Relaxed structures: R-3m Ba2NF(10-14) on I4/mmm Sr2ZnN2(001)

1 cell of Ba2NF(10-14) on 2 of Sr2ZnN2(001), with [1-210] along [010]; the film is strained by −3.4% and −4.2% in the plane and +3.3% along its normal. The learned potential PET-MAD placed the film on the substrate, for up to three pairs of terminations. DFT then relaxed up to 6 Å on each side of the interface, with the rest of the substrate held and the rest of the film rigid, and the same atoms of each slab alone.

The interface (16 Ba, 8 F, 24 N, 16 Sr and 8 Zn atoms), relaxed in r2SCAN+rVV10:
72
Lattice="3.8412 0 0 0 7.6824 0 0 0 60.48" pbc="T T F"
Sr 0.005 0.002 6.996
Sr 0.005 3.843 6.996
N 1.924 1.92 7.286
N 1.924 5.762 7.286
Zn 1.922 1.922 9.107
Zn 1.922 5.763 9.107
N 1.92 1.92 10.93
N 1.92 5.762 10.93
Sr 3.837 0 11.112
Sr 3.837 3.841 11.112
Sr 1.921 1.921 13.457
Sr 1.921 5.762 13.457
N 0 0 13.653
N 0 3.841 13.653
Zn 0 0 15.479
Zn 0 3.841 15.479
N 0 0 17.305
N 0 3.841 17.305
Sr 1.921 1.921 17.501
Sr 1.921 5.762 17.501
Sr 0 0 19.849
Sr 0 3.841 19.849
N 1.921 1.921 20.045
N 1.921 5.762 20.045
Zn 1.921 1.921 21.871
Zn 1.921 5.762 21.871
N 1.921 1.921 23.697
N 1.921 5.762 23.697
Sr 0 0 23.893
Sr 0 3.841 23.893
Sr 1.924 1.914 26.215
Sr 1.924 5.756 26.228
N 0.003 7.676 26.434
N 0.003 3.837 26.454
Zn 0.011 7.666 28.247
Zn 0.011 3.81 28.269
N 0.018 3.769 30.099
N 0.018 7.672 30.074
Sr 1.938 1.871 30.188
Sr 1.939 5.721 30.268
F 1.942 1.855 32.723
Ba 0.021 3.87 32.815
Ba 0.022 7.529 32.846
N 1.942 5.661 32.933
Ba 1.945 5.809 35.667
Ba 1.947 1.762 35.756
F 0.026 3.807 35.798
N 0.026 0.013 35.886
Ba 0.026 0.04 38.585
Ba 0.024 3.599 38.649
N 1.95 1.876 38.829
F 1.948 5.682 38.784
Ba 1.947 1.931 41.5
Ba 1.944 5.49 41.563
N 0.029 3.767 41.743
F 0.027 7.573 41.699
Ba 0.026 3.823 44.415
Ba 0.024 7.381 44.478
F 1.948 1.782 44.614
N 1.95 5.658 44.658
Ba 1.947 5.714 47.329
Ba 1.944 1.59 47.393
F 0.027 3.673 47.529
N 0.029 7.549 47.573
Ba 0.022 7.522 50.275
Ba 0.018 3.502 50.456
N 1.947 1.649 50.551
F 1.945 5.544 50.677
N 0.022 3.605 53.029
Ba 1.946 1.691 53.138
F 0.026 7.302 53.201
Ba 1.933 5.249 53.484

The strained slab of R-3m Ba2NF(10-14) alone (16 Ba, 8 F and 8 N atoms), relaxed in r2SCAN+rVV10:
32
Lattice="3.8412 0 0 0 7.6824 0 0 0 34.56" pbc="T T F"
Ba 0.033 3.898 6.847
Ba 0.033 7.435 7.155
F 1.953 1.87 7.316
N 1.953 5.573 7.384
F 0.033 3.67 9.867
Ba 1.953 5.654 9.936
Ba 1.953 1.678 9.993
N 0.033 7.582 9.997
Ba 0.032 7.599 12.8
Ba 0.03 3.475 12.863
N 1.956 1.752 13.043
F 1.954 5.559 12.999
Ba 1.953 1.808 15.714
Ba 1.95 5.366 15.778
F 0.033 7.45 15.914
N 0.035 3.644 15.958
Ba 0.032 3.699 18.629
Ba 0.03 7.258 18.693
F 1.954 1.659 18.828
N 1.956 5.535 18.873
Ba 1.953 5.59 21.544
Ba 1.95 1.466 21.608
F 0.033 3.55 21.743
N 0.035 7.426 21.788
Ba 0.028 7.399 24.49
Ba 0.024 3.379 24.67
N 1.953 1.525 24.765
F 1.951 5.421 24.892
N 0.028 3.482 27.244
Ba 1.952 1.568 27.352
F 0.032 7.179 27.416
Ba 1.939 5.126 27.699
